Relaxed structures: I4/mmm In(101) on R3c Ag3AsSe3(11-20)

12 cells of In(101) on 2 of Ag3AsSe3(11-20), with [1-2-1] along [1-102]; the film is strained by +0.3% and −0.9% in the plane and +0.7% along its normal. The learned potential PET-MAD placed the film on the substrate, for up to three pairs of terminations. DFT then relaxed up to 6 Å on each side of the interface, with the rest of the substrate held and the rest of the film rigid, and the same atoms of each slab alone.

The interface (Ag48As16In60Se48), relaxed in r2SCAN+rVV10:
172
Lattice="-3.6656 7.9337 0 -10.662 -7.9337 0 0 0 48" pbc="T T F"
Se -11.739 0.184 6.753
Se -4.575 0.184 6.753
Se -6.647 -3.923 7.326
Se -3.149 4.01 7.326
Ag -6.621 -1.271 7.444
Ag -3.123 6.663 7.444
Ag -9.949 -6.432 7.758
Ag -6.451 1.502 7.758
Se -9.053 -1.186 8.682
Se -1.889 -1.186 8.682
Ag -8.769 -4.113 8.82
As -10.52 0.775 8.753
As -3.356 0.775 8.753
Ag -5.271 3.82 8.82
As -12.357 -3.222 9.073
As -5.193 -3.222 9.073
Se -10.981 -5.174 9.647
Se -7.483 2.76 9.647
Ag -7.121 -0.28 10.188
Ag -3.623 7.654 10.188
Se -11.77 0.07 10.77
Se -4.606 0.07 10.77
Se -6.732 -3.594 10.918
Se -3.233 4.34 10.918
Ag -9.405 -2.084 11.109
Ag -5.907 5.85 11.109
Ag -8.799 -5.563 11.715
Ag -5.301 2.37 11.715
Ag -9.19 2.389 12.23
Ag -2.026 2.389 12.23
Ag -12.638 -2.407 12.751
Ag -5.475 -2.407 12.751
Se -8.058 0.176 12.821
Se -0.894 0.176 12.821
Se -10.104 -3.66 13.008
Se -6.606 4.274 13.008
Ag -10.501 -0.191 13.548
Ag -3.337 -0.191 13.548
Se -7.069 -4.998 14.548
Se -3.571 2.936 14.548
As -10.254 -7.009 14.735
As -8.505 -3.042 14.735
As -6.756 0.924 14.735
As -5.007 4.891 14.735
Se -12.484 -1.031 14.922
Se -5.32 -1.031 14.922
Ag -12.25 -4.158 15.923
Ag -8.752 3.776 15.923
Se -8.355 0.307 16.463
Se -1.191 0.307 16.463
Se -9.807 -3.791 16.65
Ag -10.889 1.56 16.72
Ag -3.725 1.56 16.72
Se -6.309 4.143 16.65
Ag -10.939 -1.577 17.24
Ag -3.775 -1.577 17.24
Ag -7.357 -1.577 17.907
Ag -3.858 6.356 17.907
Ag -10.806 -6.374 18.428
Ag -7.307 1.56 18.428
Se -6.225 -3.791 18.497
Se -2.727 4.143 18.497
Se -11.937 0.307 18.685
Se -4.773 0.307 18.685
Ag -8.668 -4.158 19.224
Ag -5.17 3.776 19.224
Se -8.902 -1.031 20.225
Se -1.738 -1.031 20.225
As -12.087 -3.042 20.412
As -4.923 -3.042 20.412
As -10.338 0.924 20.412
As -3.174 0.924 20.412
Se -10.651 -4.998 20.599
Se -7.153 2.936 20.599
Ag -14.083 -0.191 21.6
Ag -6.919 -0.191 21.6
Se -6.522 -3.66 22.14
Se -3.024 4.274 22.14
Se -11.64 0.176 22.327
Se -4.476 0.176 22.327
Ag -9.056 -2.407 22.396
Ag -5.558 5.526 22.396
Ag -9.106 -5.544 22.917
Ag -5.608 2.389 22.917
Se -8.114 0.347 24.043
Ag -9.564 2.533 24
Ag -2.424 2.575 24.043
Ag -5.51 -2.426 24.112
Ag -12.698 -2.346 24.093
Se -0.887 0.455 24.102
Se -10.149 -3.658 24.319
Se -6.623 4.273 24.333
Ag -3.241 -0.228 24.808
Ag -10.48 -0.178 24.905
As -6.815 1.035 25.959
As -10.306 -6.852 26.078
As -8.593 -2.967 26.053
Se -5.296 -0.89 26.149
Se -12.546 -0.89 26.214
As -5.278 4.965 26.235
Se -7.144 -4.904 26.305
Se -3.587 3.21 26.381
Se -8.288 0.151 27.646
Se -1.294 0.299 27.716
Se -6.907 4.127 27.838
Se -10.158 -3.486 27.855
Ag -3.907 1.393 28.304
Ag -6.108 -3.71 28.455
Ag -2.37 4.173 28.545
Ag -4.469 -1.381 28.633
Ag -10.462 1.445 28.559
Ag -11.572 -1.235 28.691
In -6.449 1.071 29.609
In -3.778 6.487 29.775
In -11.465 -5.951 29.917
In -8.557 -4.096 30.078
In -12.407 0.832 30.488
In -6.335 4.853 30.459
In -6.488 -1.867 30.608
In -9.414 -0.617 30.608
In -3.124 -0.075 30.735
In -8.752 2.693 30.691
In -3.907 3.064 30.682
In -11.617 -2.993 30.975
In -10.996 2.197 33.008
In -5.171 -0.324 33.118
In -13.854 0.125 33.07
In -10.271 -4.592 33.16
In -4.831 -3.516 33.188
In -7.946 -2.473 33.247
In -8.086 0.828 33.16
In -2.35 1.669 33.184
In -5.647 2.879 33.189
In -10.912 -1.034 33.328
In -2.952 4.841 33.279
In -5.787 6.252 33.269
In -9.662 -5.834 35.938
In -6.996 -3.851 35.938
In -9.995 -2.529 35.938
In -4.33 -1.868 35.938
In -12.994 -1.206 35.938
In -7.329 -0.545 35.938
In -1.665 0.116 35.938
In -10.328 0.777 35.938
In -4.664 1.438 35.938
In -7.663 2.76 35.938
In -1.998 3.421 35.938
In -4.997 4.744 35.938
In -8.896 -4.088 38.587
In -11.895 -2.766 38.587
In -6.231 -2.104 38.587
In -9.229 -0.782 38.587
In -3.565 -0.121 38.587
In -12.228 0.54 38.587
In -6.564 1.201 38.587
In -0.9 1.862 38.587
In -9.563 2.524 38.587
In -3.898 3.185 38.587
In -6.897 4.507 38.587
In -4.232 6.49 38.587
In -10.463 -7.646 41.302
In -7.798 -5.662 41.302
In -10.796 -4.34 41.302
In -5.132 -3.679 41.302
In -8.131 -2.357 41.302
In -2.467 -1.695 41.302
In -11.13 -1.034 41.302
In -5.465 -0.373 41.302
In -8.464 0.949 41.302
In -2.8 1.61 41.302
In -5.799 2.933 41.302
In -3.133 4.916 41.302

The strained slab of I4/mmm In(101) alone (In60), relaxed in r2SCAN+rVV10:
60
Lattice="-3.6656 7.9337 0 -10.662 -7.9337 0 0 0 24" pbc="T T F"
In -11.124 -6.072 6.564
In -8.46 -4.089 6.566
In -11.457 -2.764 6.564
In -5.794 -2.105 6.572
In -8.79 -0.782 6.566
In -3.131 -0.12 6.566
In -11.791 0.538 6.568
In -6.126 1.204 6.569
In -9.127 2.522 6.568
In -3.459 3.187 6.564
In -6.462 4.508 6.569
In -3.797 6.491 6.567
In -10.403 -4.343 9.264
In -7.74 -2.359 9.267
In -10.74 -1.04 9.266
In -5.07 -0.373 9.267
In -13.737 0.288 9.266
In -8.073 0.943 9.267
In -2.408 1.612 9.264
In -11.069 2.268 9.266
In -5.408 2.932 9.266
In -8.406 4.252 9.268
In -2.741 4.914 9.265
In -5.739 6.239 9.267
In -9.338 -5.887 11.989
In -6.672 -3.904 11.989
In -9.671 -2.581 11.989
In -4.007 -1.92 11.989
In -12.67 -1.259 11.989
In -7.005 -0.598 11.989
In -1.341 0.063 11.989
In -10.004 0.724 11.989
In -4.34 1.385 11.989
In -7.339 2.708 11.989
In -1.674 3.369 11.989
In -4.673 4.691 11.989
In -11.238 -6.124 14.639
In -8.572 -4.141 14.639
In -11.571 -2.818 14.639
In -5.907 -2.157 14.639
In -8.905 -0.835 14.639
In -3.241 -0.174 14.639
In -11.904 0.487 14.639
In -6.24 1.149 14.639
In -9.239 2.471 14.639
In -3.575 3.132 14.639
In -6.573 4.454 14.639
In -3.908 6.438 14.639
In -10.473 -4.393 17.353
In -7.807 -2.409 17.353
In -10.806 -1.087 17.353
In -5.142 -0.426 17.353
In -13.805 0.235 17.353
In -8.14 0.896 17.353
In -2.476 1.558 17.353
In -11.139 2.219 17.353
In -5.475 2.88 17.353
In -8.474 4.202 17.353
In -2.809 4.863 17.353
In -5.808 6.186 17.353
